Relaxed point defects in Co2W3C (P4132)

Each is one defect in a periodic cell, named by the atoms that it adds and removes. Nearby atoms may have rearranged, and its site needn't be the most stable one. Unless it was free, the lattice is the bulk crystal's, which may come from another functional.

Cu in place of one W atom (C8Co16CuW23, net moment 25.7 μB), relaxed in r2SCAN:
48
Lattice="-6.6923 -6.6923 0 0 6.6923 6.6923 -6.6923 0 -6.6923" pbc="T T T"
Co -12.887 -6.22 -6.191
W -9.695 -2.464 -4.666
W -7.966 -0.247 -4.275
C -10.843 -4.258 -4.174
Co -7.15 -2.831 -3.809
Cu -5.851 1.38 -3.642
W -9.16 -4.674 -3.049
Co -10.499 -0.491 -2.843
Co -3.828 -0.467 -2.825
W -11.428 -3.031 -2.582
C -7.55 0.846 -2.586
Co -8.799 -2.121 -2.174
W -6.363 -0.764 -1.973
W -6.964 2.438 -1.361
W -6.98 -4.192 -1.319
Co -4.513 1.207 -1.232
C -5.851 -2.506 -0.835
W -1.994 0.316 -0.836
W -8.699 0.355 -0.791
C -5.85 4.181 -0.84
Co -9.587 -3.833 -0.531
W -10.816 -1.418 -0.376
Co -9.593 2.846 -0.447
W -4.184 -1.371 -0.282
W -7.516 -1.953 0.301
W -7.578 4.644 0.252
Co -6.209 0.478 0.493
C -9.189 -0.838 0.845
C -2.511 -0.827 0.834
W -5.341 3.032 0.835
W -5.336 -3.645 0.906
Co -7.894 2.177 1.181
Co -1.182 2.197 1.207
W -10.427 0.745 1.426
W -3.647 0.855 1.374
W -3.015 4.183 1.987
Co -5.492 -1.178 2.15
Co -5.509 5.519 2.145
W -8.055 -0.3 2.528
C -4.188 2.527 2.51
Co -7.188 -2.901 2.879
W -5.852 1.369 3.039
W -2.541 1.972 3.689
C -7.514 0.837 4.2
W -4.72 3.7 4.174
Co -2.113 4.488 4.531
W -6.359 -0.835 4.704
Co -4.55 1.212 5.534

Cu in place of one Co atom (C8Co15CuW24, net moment 24.5 μB), relaxed in r2SCAN:
48
Lattice="-6.6923 -6.6923 0 0 6.6923 6.6923 -6.6923 0 -6.6923" pbc="T T T"
Cu -12.925 -6.233 -6.233
W -9.738 -2.498 -4.699
C -10.877 -4.185 -4.185
W -8.05 -0.316 -4.183
Co -7.16 -2.867 -3.832
W -5.87 1.373 -3.663
W -9.191 -4.699 -3.045
Co -10.524 -0.468 -2.867
Co -3.82 -0.475 -2.854
W -11.392 -3.045 -2.498
C -7.52 0.821 -2.5
Co -8.846 -2.154 -2.154
W -6.378 -0.851 -1.999
W -7.008 -4.183 -1.358
W -7.007 2.503 -1.346
Co -4.538 1.187 -1.204
W -8.692 0.314 -0.851
C -5.871 -2.5 -0.828
W -2.002 0.325 -0.837
C -5.862 4.19 -0.835
Co -9.559 -3.832 -0.468
Co -9.546 2.873 -0.475
W -10.875 -1.358 -0.316
W -4.189 -1.346 -0.315
W -7.543 -1.999 0.314
W -7.529 4.691 0.325
Co -6.213 0.48 0.48
W -5.319 -3.663 0.822
C -9.193 -0.828 0.821
C -2.502 -0.835 0.831
W -5.321 3.017 0.822
Co -7.897 2.154 1.187
Co -1.215 2.19 1.192
W -10.356 0.822 1.373
W -3.675 0.822 1.371
W -3.073 4.234 2.012
Co -5.506 -1.204 2.154
Co -5.501 5.477 2.19
W -8.039 -0.315 2.503
C -4.174 2.518 2.518
Co -7.167 -2.854 2.873
W -5.87 1.371 3.017
W -2.459 2.012 3.62
C -7.528 0.831 4.19
W -4.681 3.62 4.234
Co -2.162 4.53 4.53
W -6.367 -0.837 4.691
Co -4.502 1.192 5.477

Cu in place of one C atom (C7Co16CuW24, net moment 24.4 μB), relaxed in r2SCAN:
48
Lattice="-6.6923 -6.6923 0 0 6.6923 6.6923 -6.6923 0 -6.6923" pbc="T T T"
Co -12.988 -6.22 -6.178
W -9.888 -2.131 -4.418
W -7.986 -0.273 -4.183
Co -7.305 -2.91 -3.795
W -5.859 1.375 -3.53
W -9.465 -4.707 -3.057
Co -3.892 -0.459 -2.796
Co -10.537 -0.386 -2.757
W -11.52 -3.043 -2.503
C -7.554 0.797 -2.424
Co -8.874 -2.137 -2.064
W -6.445 -0.9 -1.9
W -7.027 -4.181 -1.332
W -7.079 2.514 -1.281
Co -4.588 1.178 -1.16
W -2.041 0.375 -0.853
W -8.735 0.355 -0.758
C -5.931 4.227 -0.807
C -5.77 -2.635 -0.731
Co -9.566 -3.842 -0.459
W -10.869 -1.392 -0.372
W -4.162 -1.395 -0.306
W -7.503 -2.042 0.374
W -7.591 4.675 0.38
Co -6.118 0.342 0.498
C -9.191 -0.875 0.824
C -2.49 -0.795 0.83
W -5.249 3.034 0.777
W -5.302 -3.653 1.108
Cu -9.44 2.513 1.082
Co -1.207 2.174 1.209
W -3.655 0.821 1.374
Co -7.377 1.988 1.352
W -10.635 0.465 1.53
W -3.038 4.202 1.988
Co -5.562 -1.207 2.225
Co -5.599 5.411 2.183
W -8.054 -0.272 2.494
C -4.161 2.513 2.494
Co -7.199 -2.845 2.921
W -5.738 1.31 3.156
W -2.446 1.988 3.585
C -7.628 0.965 4.105
W -4.821 3.717 4.072
Co -2.166 4.684 4.451
W -6.46 -0.769 4.776
Co -4.561 1.242 5.639
Co -3.016 3.038 5.712
